Relaxed surfaces of BaY2Te4 (Pnma)

Miller indices refer to the conventional cell with roughly a = 13.6 Å, b = 4.4 Å, c = 16.0 Å. A slab's termination, or an adsorbate's site, needn't be the most stable one. Unless it was free, the lattice is the bulk crystal's, which may come from another functional.

A (100) slab (4 Ba, 16 Te and 8 Y atoms), relaxed in r2SCAN+rVV10:
28
Lattice="4.4579 0 0 0 16.193 0 0 0 29.1926" pbc="T T F"
Te 3.343 2.715 8.396
Ba 1.114 5.237 8.396
Te 3.343 7.697 9.351
Te 1.114 14.961 9.758
Y 1.114 1.675 10.305
Y 1.114 9.624 10.359
Te 3.343 11.536 10.797
Te 1.114 4.594 11.673
Y 3.343 14.5 11.74
Te 3.343 1.278 12.414
Y 3.343 6.482 12.437
Te 1.114 8.516 13.062
Te 1.114 13.626 13.866
Ba 3.343 10.916 14.442
Ba 1.114 2.82 14.751
Te 3.343 5.53 15.326
Te 3.343 0.419 16.131
Te 1.114 9.375 16.778
Y 1.114 14.579 16.756
Y 1.114 6.404 17.453
Te 3.343 12.69 17.519
Te 1.114 3.44 18.396
Y 3.343 1.527 18.834
Y 3.343 9.772 18.888
Te 3.343 6.865 19.435
Te 1.114 15.794 19.842
Te 1.114 10.811 20.797
Ba 3.343 13.333 20.796

A (001) slab (4 Ba, 16 Te and 8 Y atoms), relaxed in r2SCAN+rVV10:
28
Lattice="4.4579 0 0 0 13.7076 0 0 0 30.8904" pbc="T T F"
Te 1.114 6.857 7.966
Te 3.343 10.828 8.689
Ba 1.114 3.752 9.215
Y 3.343 7.896 9.688
Y 1.114 12.518 9.691
Te 3.343 1.089 9.779
Te 3.343 5.161 11.243
Te 1.114 8.67 11.851
Te 1.114 12.572 12.651
Y 3.343 0.989 12.959
Y 1.114 5.958 13.173
Te 1.114 2.893 13.96
Ba 3.343 10.154 14.104
Te 3.343 6.625 15.099
Te 3.343 13.478 15.791
Ba 3.343 3.3 16.787
Te 1.114 9.747 16.931
Y 1.114 12.812 17.718
Y 3.343 7.843 17.932
Te 1.114 5.719 18.239
Te 1.114 1.816 19.04
Te 3.343 12.015 19.647
Te 3.343 7.943 21.111
Y 3.343 1.042 21.203
Y 1.114 5.664 21.199
Ba 1.114 10.606 21.675
Te 3.343 3.974 22.201
Te 1.114 0.003 22.924

A (101) slab (4 Ba, 16 Te and 8 Y atoms), relaxed in r2SCAN+rVV10 with the first 13 atoms held:
28
Lattice="4.4579 0 0 0 21.2159 0 0 0 27.4036" pbc="T T F"
Te 1.114 7.671 11.476
Te 3.343 0.183 11.85
Te 1.114 17.557 12.087
Y 3.343 5.711 12.307
Te 3.343 13.876 12.419
Te 1.114 3.753 12.992
Y 1.114 0.83 13.915
Te 1.114 10.744 13.921
Ba 3.343 16.805 14.715
Y 3.343 12.483 15.15
Te 3.343 6.804 15.226
Te 1.114 19.461 15.521
Te 3.343 1.755 15.833
Te 3.343 8.765 8.079
Te 1.114 19.998 8.523
Y 1.114 6.876 8.659
Te 3.343 15.882 8.764
Te 3.343 4.678 9.295
Ba 1.114 1.883 9.816
Y 3.343 18.69 10.05
Y 1.114 15.098 10.603
Ba 3.343 10.361 11.271
Te 1.114 14.372 16.04
Y 1.114 8.908 16.144
Ba 1.114 4.237 16.355
Te 3.343 10.346 17.48
Y 3.343 20.625 17.614
Te 1.114 0.443 19.199

A (201) slab (8 Ba, 32 Te and 16 Y atoms), relaxed in r2SCAN+rVV10 with the first 31 atoms held:
56
Lattice="4.4579 0 0 0 35.1675 0 0 0 32.0004" pbc="T T F"
Te 1.114 33.539 12.326
Y 1.114 15.711 12.576
Y 3.343 19.457 13.418
Te 3.343 1.629 13.667
Te 3.343 14.217 14.014
Ba 1.114 23.909 14.212
Te 3.343 30.785 14.444
Y 3.343 33.851 14.432
Te 1.114 10.78 14.516
Y 1.114 28.713 14.515
Te 3.343 6.63 14.59
Te 3.343 26.594 14.725
Te 1.114 17.83 14.792
Ba 1.114 3.925 15.227
Te 3.343 21.568 15.709
Y 1.114 8.181 16.098
Y 3.343 12.074 16.207
Te 1.114 33.854 16.596
Ba 3.343 16.33 17.078
Te 3.343 2.425 17.513
Te 1.114 28.829 17.579
Te 1.114 13.625 17.715
Te 3.343 9.475 17.789
Y 3.343 26.71 17.79
Y 1.114 21.572 17.873
Te 1.114 24.637 17.861
Ba 3.343 31.514 18.093
Te 1.114 6.038 18.291
Te 1.114 18.626 18.638
Y 1.114 0.799 18.887
Y 3.343 4.544 19.729
Te 3.343 6.504 8.314
Ba 1.114 3.838 8.403
Te 3.343 10.736 8.481
Y 1.114 8.777 8.561
Te 3.343 1.462 9.388
Te 3.343 17.195 11.215
Y 1.114 1.213 11.538
Y 3.343 6.423 11.542
Te 1.114 8.521 11.481
Te 1.114 4.394 11.686
Ba 3.343 11.166 11.987
Te 1.114 21.212 12.279
Te 3.343 22.186 19.806
Te 3.343 34.406 20.298
Te 1.114 31.093 20.788
Y 3.343 19.463 20.878
Te 3.343 26.662 21.077
Te 1.114 3.042 21.331
Ba 1.114 23.878 21.495
Y 1.114 28.567 22.271
Te 1.114 20.347 22.66
Y 3.343 32.22 22.651
Ba 3.343 1.067 23.068
Te 1.114 33.83 24.047
Te 3.343 29.53 24.063
